Relaxed structures: Fm-3m LaBi(100) on Fm-3m LuN(100)

1 cell of LaBi(100) on 2 of LuN(100), with [01-1] along [001]; the film is strained by +0.6% and +0.6% in the plane and +0.1% along its normal. The learned potential PET-MAD placed the film on the substrate, for up to three pairs of terminations. DFT then relaxed up to 6 Å on each side of the interface, with the rest of the substrate held and the rest of the film rigid, and the same atoms of each slab alone.

The interface (4 Bi, 4 La, 20 Lu and 20 N atoms), relaxed in r2SCAN+rVV10:
48
Lattice="3.3346 3.3346 0 -3.3346 3.3346 0 0 0 48" pbc="T T F"
N 0.001 0.001 7.034
Lu -1.666 1.668 7.034
N 0.001 3.335 7.034
Lu -1.666 5.002 7.034
N -1.667 1.67 9.315
N 1.667 1.67 9.315
Lu -3.333 3.334 9.334
Lu 0.001 3.334 9.334
N 0 0 11.675
Lu -1.667 1.667 11.675
Lu 1.667 1.667 11.675
N 0 3.335 11.675
Lu 0 0 14.033
N -1.667 1.667 14.033
N 1.667 1.667 14.033
Lu 0 3.335 14.033
N 0 0 16.391
Lu -1.667 1.667 16.391
Lu 1.667 1.667 16.391
N 0 3.335 16.391
Lu 0 0 18.749
N -1.667 1.667 18.749
N 1.667 1.667 18.749
Lu 0 3.335 18.749
N 0 0 21.107
Lu -1.667 1.667 21.107
Lu 1.667 1.667 21.107
N 0 3.335 21.107
Lu 0 0 23.464
N -1.667 1.667 23.464
N 1.667 1.667 23.464
Lu 0 3.335 23.464
N 0 0 25.836
Lu -1.667 1.667 25.812
Lu 1.667 1.667 25.8
N 0 3.335 25.836
N -1.668 1.67 27.962
Lu 0 0 28.166
Lu -0.001 3.335 28.166
N 1.667 1.669 28.374
Bi -1.67 1.67 30.996
La 1.666 1.669 31.121
La -1.671 1.673 34.462
Bi 1.664 1.672 34.454
Bi -1.673 1.673 37.728
La 1.664 1.673 37.793
La -1.672 1.677 40.932
Bi 1.665 1.677 41.076

The slab of Fm-3m LuN(100) alone (20 Lu and 20 N atoms), relaxed in r2SCAN+rVV10:
40
Lattice="3.3346 3.3346 0 -3.3346 3.3346 0 0 0 34.56" pbc="T T F"
N 0.001 0.001 6.741
Lu -1.666 1.668 6.741
N 0.001 3.335 6.741
Lu -1.666 5.002 6.741
N -1.667 1.67 9.022
N 1.667 1.67 9.022
Lu -3.333 3.334 9.041
Lu 0.001 3.334 9.041
N 0 0 11.382
Lu -1.667 1.667 11.382
Lu 1.667 1.667 11.382
N 0 3.335 11.382
Lu 0 0 13.74
N -1.667 1.667 13.74
N 1.667 1.667 13.74
Lu 0 3.335 13.74
N 0 0 16.098
Lu -1.667 1.667 16.098
Lu 1.667 1.667 16.098
N 0 3.335 16.098
Lu 0 0 18.456
N -1.667 1.667 18.456
N 1.667 1.667 18.456
Lu 0 3.335 18.456
N 0 0 20.814
Lu -1.667 1.667 20.814
Lu 1.667 1.667 20.814
N 0 3.335 20.814
Lu 0 0 23.172
N -1.667 1.667 23.172
N 1.667 1.667 23.172
Lu 0 3.335 23.172
N 0 0.001 25.533
N 0 3.336 25.533
Lu -1.667 5.001 25.525
Lu 1.667 5.001 25.525
N -1.669 1.67 27.795
N 1.666 1.67 27.795
Lu -3.334 3.334 27.82
Lu 0.001 3.334 27.82

The strained slab of Fm-3m LaBi(100) alone (4 Bi and 4 La atoms), relaxed in r2SCAN+rVV10:
8
Lattice="3.3346 3.3346 0 -3.3346 3.3346 0 0 0 23.04" pbc="T T F"
Bi -1.675 1.682 6.51
La 1.66 1.681 6.669
La -1.675 1.679 9.861
Bi 1.66 1.679 9.903
La 1.662 1.671 13.219
Bi 1.659 5.006 13.154
La -1.675 1.676 16.358
Bi 1.662 1.676 16.503
